Relaxed structures: Cu5Sn4 with Au on 7 of 15 Cu sites and Zn on 6 of 12 Sn sites

The cell and atoms relaxed within their starting symmetry. The learned potential PET-MAD chose the sites of any additives.

The crystal (Au7Cu8Sn6Zn6), relaxed in r2SCAN:
27
Lattice="7.1513 -0.0131 -0.0136 -3.587 6.1837 0.0218 -0.0169 -0.0705 10.706" pbc="T T T"
Cu 2.224 0.047 0.012
Zn 0.967 2.154 0.181
Cu 3.353 2.001 1.256
Cu -0.356 4.182 1.296
Cu -3.546 6.112 1.275
Sn 2.029 4.06 2.343
Sn 5.883 1.869 2.373
Zn 2.284 0.138 2.571
Cu 4.617 4.138 2.588
Au 3.494 1.952 3.937
Au -0.178 4.286 3.956
Au 3.394 6.087 3.975
Zn 4.675 0.047 5.332
Sn 1.065 2.031 5.304
Sn 4.646 4.081 5.547
Au 0.055 4.245 6.734
Au 6.887 -0.035 6.834
Au 3.482 1.91 6.844
Cu 1.024 1.997 8.129
Zn -1.301 6.012 8.101
Zn 5.62 1.81 8.327
Zn 2.346 4.16 8.255
Cu -0.002 0.042 9.425
Cu 3.208 1.886 9.418
Au -0.147 3.955 9.436
Sn 4.408 3.895 10.476
Sn 4.814 -0.01 10.665
